Relaxed surfaces of Ni15Zn4As (P4/mmm)

Miller indices refer to the conventional cell with roughly a = 3.6 Å, c = 18.0 Å. A slab's termination, or an adsorbate's site, needn't be the most stable one. Unless it was free, the lattice is the bulk crystal's, which may come from another functional.

A (001) slab (2 As, 30 Ni and 8 Zn atoms, net moment 13.1 μB), relaxed in r2SCAN:
40
Lattice="4.9949 0 0 0 4.9949 0 0 0 31.6932" pbc="T T F"
Ni 0 0 7.237
As 2.497 0 7.269
Ni 1.252 1.291 8.79
Ni 3.743 1.291 8.79
Ni 1.252 3.704 8.79
Ni 3.743 3.704 8.79
Ni 0 0 10.535
Ni 2.497 2.497 10.536
Zn 2.497 0 10.567
Zn 0 2.497 10.568
Ni 1.245 1.249 12.316
Ni 3.75 1.249 12.316
Ni 1.245 3.746 12.316
Ni 3.75 3.746 12.316
Ni 0 0 14.088
Zn 2.497 0 14.079
Zn 0 2.497 14.086
Ni 2.497 2.497 14.07
Ni 1.249 1.249 15.847
Ni 3.746 1.249 15.847
Ni 1.249 3.746 15.847
Ni 3.746 3.746 15.847
Ni 0 0 17.623
Zn 2.497 0 17.607
Zn 0 2.497 17.614
Ni 2.497 2.497 17.605
Ni 1.253 1.249 19.377
Ni 3.742 1.249 19.377
Ni 1.253 3.746 19.377
Ni 3.742 3.746 19.377
Zn 2.497 0 21.125
Zn 0 2.497 21.127
Ni 0 0 21.157
Ni 2.497 2.497 21.158
Ni 1.245 1.207 22.904
Ni 3.75 1.207 22.904
Ni 1.245 3.788 22.904
Ni 3.75 3.788 22.904
As 0 2.497 24.424
Ni 2.497 2.497 24.456

A (001) slab (1 As, 15 Ni and 4 Zn atoms, net moment 6.6 μB), relaxed in r2SCAN with the first 8 atoms held:
20
Lattice="3.5319 0 0 0 3.5319 0 0 0 29.919" pbc="T T F"
Ni 1.766 0 12.314
Ni 0 1.766 12.314
Ni 0 0 14.08
Zn 1.766 1.766 14.08
Ni 1.766 0 15.847
Ni 0 1.766 15.847
Ni 0 0 17.613
Zn 1.766 1.766 17.613
Ni 0 0 7.021
As 1.766 1.766 7.092
Ni 1.766 0 8.775
Ni 0 1.766 8.775
Ni 0 0 10.539
Zn 1.766 1.766 10.568
Ni 1.766 0 19.377
Ni 0 1.766 19.377
Zn 1.766 1.766 21.124
Ni 0 0 21.187
Ni 1.766 0 22.878
Ni 0 1.766 22.878

A (100) slab (3 As, 45 Ni and 12 Zn atoms, net moment 19.2 μB), relaxed in r2SCAN with the first 20 atoms held:
60
Lattice="3.5319 0 0 0 17.7132 0 0 0 22.8098" pbc="T T F"
Ni 0 0 10.522
Ni 1.766 1.774 10.522
Ni 0 3.542 10.522
Ni 1.766 5.324 10.522
Ni 0 7.09 10.522
Ni 1.766 8.857 10.522
Ni 0 10.623 10.522
Ni 1.766 12.389 10.522
Ni 0 14.171 10.522
Ni 1.766 15.939 10.522
As 1.766 0 12.288
Ni 0 1.774 12.288
Zn 1.766 3.567 12.288
Ni 0 5.324 12.288
Zn 1.766 7.09 12.288
Ni 0 8.857 12.288
Zn 1.766 10.623 12.288
Ni 0 12.389 12.288
Zn 1.766 14.147 12.288
Ni 0 15.939 12.288
Ni 1.766 5.334 7.02
Ni 0 7.098 7.018
Ni 1.766 8.857 7.018
Ni 0 10.616 7.018
Ni 1.766 12.379 7.02
Ni 0 0 7.103
Ni 1.766 1.824 7.081
Ni 0 3.569 7.051
Ni 0 14.144 7.051
Ni 1.766 15.889 7.081
As 1.766 0 8.679
Ni 0 5.34 8.716
Ni 0 8.857 8.712
Ni 0 12.373 8.716
Ni 0 1.82 8.767
Zn 1.766 3.589 8.788
Zn 1.766 7.097 8.778
Zn 1.766 10.616 8.778
Zn 1.766 14.124 8.788
Ni 0 15.894 8.767
Ni 0 0 14
Ni 1.766 1.772 14.066
Ni 0 3.511 14.078
Ni 1.766 5.316 14.059
Ni 0 7.087 14.063
Ni 1.766 8.857 14.065
Ni 0 10.626 14.063
Ni 1.766 12.397 14.059
Ni 0 14.203 14.078
Ni 1.766 15.941 14.066
Ni 0 5.317 15.698
Ni 0 8.857 15.709
Ni 0 12.397 15.698
As 1.766 0 15.776
Ni 0 1.65 15.79
Zn 1.766 3.546 15.846
Zn 1.766 14.168 15.846
Ni 0 16.063 15.79
Zn 1.766 7.083 15.864
Zn 1.766 10.63 15.864

A (101) slab (3 As, 45 Ni and 12 Zn atoms, net moment 20.4 μB), relaxed in r2SCAN with the first 22 atoms held:
60
Lattice="3.5319 0 0 0 18.0619 0 0 0 24.3698" pbc="T T F"
Ni 0 6.262 10.454
Ni 0 15.286 10.452
Ni 1.766 7.995 10.799
As 1.766 17.026 10.799
Ni 0 0.704 11.146
Ni 0 9.728 11.145
Zn 1.766 2.462 11.497
Ni 1.766 11.46 11.49
Ni 0 4.185 11.84
Ni 0 13.207 11.838
Zn 1.766 5.917 12.186
Ni 1.766 14.941 12.184
Ni 0 7.65 12.531
Ni 0 16.681 12.531
Ni 1.766 0.359 12.878
Zn 1.766 9.382 12.877
Ni 0 2.092 13.224
Ni 0 11.114 13.222
Ni 1.766 3.84 13.572
Zn 1.766 12.838 13.566
Ni 0 5.572 13.917
Ni 0 14.595 13.916
Ni 0 7.12 7.119
Ni 1.766 8.716 7.436
As 1.766 17.758 7.477
Ni 0 1.317 7.742
Ni 0 10.411 7.717
Zn 1.766 3.145 8.011
Ni 1.766 12.157 8.048
Ni 0 4.891 8.39
Ni 0 13.886 8.422
Zn 1.766 6.564 8.704
Ni 1.766 15.624 8.694
Ni 0 17.309 9.03
Ni 0 8.365 9.085
Ni 1.766 1.047 9.442
Zn 1.766 10.095 9.455
Ni 0 2.783 9.741
Ni 0 11.824 9.706
Ni 1.766 4.524 10.087
Zn 1.766 13.54 10.121
Ni 1.766 7.298 14.277
As 1.766 16.299 14.338
Ni 0 9.031 14.609
Ni 0 18.06 14.593
Zn 1.766 1.766 14.888
Ni 1.766 10.759 14.955
Ni 0 3.518 15.328
Ni 0 12.507 15.29
Zn 1.766 5.236 15.733
Ni 1.766 14.27 15.666
Ni 0 6.995 15.893
Ni 0 16.012 16.018
Ni 1.766 17.762 16.271
Zn 1.766 8.683 16.389
Ni 0 1.389 16.558
Ni 0 10.438 16.566
Ni 1.766 3.021 16.918
Zn 1.766 12.135 17.04
Ni 0 13.92 17.17

A (103) slab (4 As, 60 Ni and 16 Zn atoms, net moment 27.3 μB), relaxed in r2SCAN with the first 28 atoms held:
80
Lattice="3.5319 0 0 0 20.6404 0 0 0 25.8058" pbc="T T F"
Zn 1.766 0.341 10.945
Ni 1.766 10.632 10.928
Ni 0 4.271 11.238
Ni 0 14.585 11.234
Zn 1.766 8.21 11.536
Ni 1.766 18.537 11.54
Ni 0 1.849 11.847
Ni 0 12.162 11.842
Ni 1.766 5.787 12.145
As 1.766 16.108 12.145
Ni 0 9.726 12.443
Ni 0 20.054 12.448
Ni 1.766 13.679 12.75
Zn 1.766 3.365 12.754
Ni 0 7.304 13.052
Ni 0 17.63 13.056
Zn 1.766 11.234 13.345
Ni 1.766 0.943 13.363
Ni 0 4.881 13.661
Ni 0 15.201 13.661
Ni 1.766 8.819 13.959
Zn 1.766 19.168 13.976
Ni 0 2.458 14.269
Ni 0 12.772 14.265
Zn 1.766 6.397 14.567
Ni 1.766 16.724 14.571
Ni 0 0.036 14.878
Ni 0 10.348 14.873
Ni 0 0.535 7.197
Ni 0 10.977 7.174
Ni 1.766 4.67 7.434
Zn 1.766 14.812 7.373
Ni 0 8.481 7.724
Ni 0 18.856 7.741
Zn 1.766 2.201 7.844
Ni 1.766 12.399 7.954
Ni 0 6.101 8.247
Ni 0 16.37 8.251
Zn 1.766 9.984 8.489
Ni 1.766 20.388 8.526
Ni 0 3.682 8.779
Ni 0 13.949 8.782
As 1.766 17.877 8.932
Ni 1.766 7.586 9.072
Ni 0 1.282 9.441
Ni 0 11.536 9.443
Zn 1.766 5.183 9.773
Ni 1.766 15.488 9.752
Ni 0 9.114 10.037
Ni 0 19.463 10.069
Ni 1.766 2.758 10.324
Zn 1.766 13.057 10.332
Ni 0 6.698 10.628
Ni 0 17.044 10.623
Ni 1.766 3.97 15.186
As 1.766 14.274 15.181
Ni 0 7.906 15.464
Ni 0 18.213 15.464
Zn 1.766 1.532 15.762
Ni 1.766 11.891 15.775
Ni 0 5.463 16.088
Ni 0 15.776 16.066
Zn 1.766 9.42 16.327
Ni 1.766 19.73 16.384
Ni 0 3.06 16.728
Ni 0 13.379 16.819
Ni 1.766 7.019 17.008
Zn 1.766 17.348 17.031
Ni 0 0.623 17.334
Ni 0 10.964 17.309
Ni 1.766 14.891 17.598
Zn 1.766 4.558 17.668
Ni 0 8.545 17.851
Ni 0 18.826 17.86
Ni 1.766 2.116 18.112
As 1.766 12.404 18.124
Ni 0 6.223 18.332
Ni 0 16.344 18.354
Ni 1.766 10.058 18.656
Zn 1.766 20.34 18.753
